Relaxed structures: P-3m1 La2O2Se(0001) on I41/a HfGeO4(001)

5 cells of La2O2Se(0001) on 3 of HfGeO4(001), with [1-100] along [110]; the film is strained by +0.9% and −2.9% in the plane and +1.0% along its normal. The learned potential PET-MAD placed the film on the substrate, for up to three pairs of terminations. DFT then relaxed up to 6 Å on each side of the interface, with the rest of the substrate held and the rest of the film rigid, and the same atoms of each slab alone.

The interface (21 Ge, 21 Hf, 30 La, 114 O and 15 Se atoms), relaxed in r2SCAN+rVV10:
201
Lattice="4.8456 4.8456 0 -9.6912 4.8456 0 0 0 53.76" pbc="T T F"
O 1.048 1.24 7.309
O -5.896 3.604 7.309
O -1.05 3.604 7.309
O -3.797 6.085 7.309
O 1.049 6.085 7.309
O -5.896 8.45 7.309
Ge -4.845 4.843 8.028
Ge 0 4.843 8.028
Ge -4.845 9.689 8.028
Hf -2.424 2.421 8.284
Hf 2.422 2.421 8.284
Hf -2.424 7.267 8.284
O -1.242 0.878 8.978
O -3.602 3.966 8.977
O 1.244 3.966 8.977
O -6.088 5.724 8.978
O -1.242 5.724 8.978
O -3.602 8.812 8.977
O 1.32 1.579 10
O -6.166 3.266 10
O -1.321 3.266 10
O -3.525 6.425 10
O 1.32 6.425 10
O -6.166 8.111 10
Ge -4.846 2.422 10.816
Ge 0 2.422 10.816
Hf -7.268 4.844 10.812
Hf -2.423 4.844 10.812
Hf 2.423 4.844 10.812
Ge -4.846 7.268 10.816
O -0.841 1.115 11.667
O -4.003 3.731 11.667
O 0.842 3.731 11.667
O -5.686 5.961 11.667
O -0.841 5.961 11.667
O -4.003 8.576 11.667
O -6.43 3.724 12.581
O -1.584 3.724 12.581
O 3.261 3.724 12.581
O -8.107 5.968 12.581
O -3.261 5.967 12.581
O 1.584 5.968 12.581
Hf 0 0 13.444
Ge -2.423 2.423 13.444
Ge 2.423 2.423 13.444
Hf -4.846 4.846 13.444
Hf 0 4.846 13.444
Ge -2.423 7.268 13.444
O -1.122 1.584 14.308
O -3.724 3.261 14.308
O 1.122 3.261 14.308
O -5.967 6.43 14.308
O -1.122 6.43 14.308
O -3.724 8.107 14.308
O -5.967 4.007 15.194
O -1.122 4.007 15.194
O 3.724 4.007 15.194
O -8.569 5.684 15.194
O -3.724 5.684 15.194
O 1.122 5.684 15.194
Hf -4.846 2.423 16.058
Hf 0 2.423 16.058
Ge -7.268 4.846 16.058
Ge -2.423 4.846 16.058
Ge 2.423 4.846 16.058
Hf -4.846 7.268 16.058
O -1.584 1.301 16.921
O -3.261 3.545 16.921
O 1.584 3.545 16.921
O -6.43 6.147 16.921
O -1.584 6.147 16.921
O -3.261 8.39 16.921
O 0.839 1.301 17.808
O -5.684 3.545 17.808
O -0.839 3.545 17.808
O -4.007 6.147 17.808
O 0.839 6.147 17.808
O -5.684 8.39 17.808
Ge 0 0 18.671
Hf -2.423 2.423 18.671
Hf 2.423 2.423 18.671
Ge -4.846 4.846 18.671
Ge 0 4.846 18.671
Hf -2.423 7.268 18.671
O -1.303 0.838 19.522
O -3.553 4.007 19.534
O 1.299 4.001 19.523
O -6.133 5.684 19.547
O -1.308 5.678 19.525
O -3.537 8.856 19.523
O 1.312 1.573 20.425
O -1.321 3.264 20.437
O -3.548 6.423 20.448
O 1.286 6.423 20.428
O -6.138 8.106 20.447
O -6.153 3.265 20.473
Ge -4.829 2.443 21.31
Ge -0.006 2.409 21.259
Hf -2.456 4.842 21.301
Hf 2.404 4.832 21.28
Hf -7.224 4.866 21.32
Ge -4.851 7.248 21.316
O -0.857 1.108 22.097
O -3.989 3.741 22.148
O 0.821 3.716 22.104
O -0.864 5.976 22.125
O -3.976 8.568 22.121
O -5.698 5.983 22.195
O 1.57 5.916 23.032
O -1.558 3.648 23.126
O 3.271 3.698 23.117
O -8.178 6.037 23.051
O -3.316 6.045 23.141
O -6.379 3.749 23.24
Hf -0.073 4.888 23.803
Hf -4.799 9.666 23.779
Ge -2.365 2.291 23.962
Ge 2.306 2.479 23.994
Hf -4.75 4.889 24.099
Ge -2.437 7.32 24.055
O -3.709 3.087 24.73
O -1.14 1.298 24.771
O 1.055 3.473 24.763
O -1.29 6.183 24.811
O -6.26 6.386 24.921
O -3.715 8.291 24.866
O -4.245 5.35 25.943
O 0.922 1.198 26.693
O -6.023 3.234 26.695
O -1.675 4.045 26.701
O 1.804 5.39 26.771
La -3.675 2.777 27.171
La -6.567 5.339 27.205
La -2.444 6.224 27.222
La 0.414 3.532 27.288
La 3.984 4.871 27.334
Se 2.623 2.876 29.292
Se -3.366 8.654 29.258
Se -1.346 1.992 29.384
Se -4.269 4.868 29.357
Se -0.334 5.815 29.37
La 0.919 1.269 31.407
La -5.875 3.213 31.397
La -1.999 4.2 31.418
La 1.879 5.155 31.418
La -4.895 7.091 31.41
O -3.627 2.551 32.049
O 0.249 3.52 32.049
O 4.126 4.489 32.049
O -6.534 5.459 32.049
O -2.658 6.428 32.049
O 0.923 1.288 33.833
O -5.861 3.226 33.833
O -1.984 4.195 33.833
O 1.892 5.164 33.833
O -4.892 7.103 33.833
La -3.613 2.565 34.472
La 0.263 3.535 34.472
La 4.14 4.504 34.472
La -6.521 5.473 34.472
La -2.644 6.442 34.472
Se -1.35 1.918 36.551
Se 2.527 2.887 36.551
Se -4.257 4.825 36.551
Se -0.381 5.794 36.551
Se -3.288 8.702 36.551
La 0.912 1.273 38.633
La -5.872 3.211 38.633
La -1.995 4.18 38.633
La 1.881 5.149 38.633
La -4.902 7.088 38.633
O -3.627 2.551 39.271
O 0.249 3.52 39.271
O 4.126 4.489 39.271
O -6.534 5.459 39.271
O -2.658 6.428 39.271
O 0.923 1.288 41.055
O -5.861 3.226 41.055
O -1.984 4.195 41.055
O 1.892 5.164 41.055
O -4.892 7.103 41.055
La -3.613 2.565 41.694
La 0.263 3.535 41.694
La 4.14 4.504 41.694
La -6.521 5.473 41.694
La -2.644 6.442 41.694
Se -1.357 1.914 43.782
Se 2.52 2.883 43.782
Se -4.264 4.821 43.782
Se -0.388 5.79 43.782
Se -3.295 8.698 43.782
La 0.899 1.263 45.876
La -5.885 3.201 45.876
La -2.008 4.17 45.876
La 1.868 5.139 45.876
La -4.916 7.077 45.876
O -3.63 2.548 46.435
O 0.246 3.518 46.435
O 4.123 4.487 46.435
O -6.538 5.456 46.435
O -2.661 6.425 46.435

The strained slab of P-3m1 La2O2Se(0001) alone (30 La, 30 O and 15 Se atoms), relaxed in r2SCAN+rVV10:
75
Lattice="4.8456 4.8456 0 -9.6912 4.8456 0 0 0 33.6" pbc="T T F"
O 0.926 1.298 6.936
O -5.858 3.237 6.936
O -1.98 4.205 6.936
O 1.896 5.175 6.936
O -4.888 7.113 6.936
La -3.599 2.588 7.509
La 0.277 3.557 7.509
La 4.154 4.526 7.509
La -6.507 5.495 7.509
La -2.63 6.465 7.509
Se -1.346 1.933 9.58
Se 2.531 2.902 9.58
Se -4.253 4.84 9.58
Se -0.377 5.809 9.581
Se -3.284 8.717 9.58
La 0.907 1.278 11.654
La -5.877 3.216 11.654
La -2 4.185 11.654
La 1.876 5.154 11.654
La -4.908 7.092 11.654
O -3.633 2.552 12.296
O 0.243 3.521 12.296
O 4.12 4.49 12.296
O -6.54 5.459 12.296
O -2.664 6.428 12.296
O 0.917 1.288 14.08
O -5.867 3.227 14.08
O -1.99 4.196 14.08
O 1.886 5.165 14.08
O -4.898 7.103 14.08
La -3.619 2.566 14.719
La 0.257 3.535 14.719
La 4.134 4.504 14.719
La -6.527 5.473 14.719
La -2.65 6.442 14.719
Se -1.356 1.918 16.798
Se 2.521 2.887 16.798
Se -4.263 4.826 16.798
Se -0.387 5.795 16.798
Se -3.294 8.702 16.798
La 0.906 1.273 18.88
La -5.878 3.212 18.88
La -2.001 4.181 18.88
La 1.875 5.15 18.88
La -4.908 7.088 18.88
O -3.633 2.552 19.518
O 0.243 3.521 19.518
O 4.12 4.49 19.518
O -6.54 5.459 19.518
O -2.664 6.428 19.518
O 0.917 1.288 21.302
O -5.867 3.227 21.302
O -1.99 4.196 21.302
O 1.886 5.165 21.302
O -4.898 7.103 21.302
La -3.619 2.566 21.941
La 0.257 3.535 21.941
La 4.134 4.504 21.941
La -6.527 5.473 21.941
La -2.65 6.442 21.941
Se -1.363 1.914 24.029
Se 2.514 2.883 24.029
Se -4.27 4.822 24.029
Se -0.394 5.791 24.029
Se -3.301 8.698 24.029
La 0.893 1.263 26.123
La -5.891 3.201 26.123
La -2.014 4.171 26.123
La 1.862 5.14 26.123
La -4.922 7.078 26.123
O -3.636 2.549 26.682
O 0.24 3.518 26.682
O 4.117 4.487 26.682
O -6.544 5.456 26.682
O -2.667 6.425 26.682
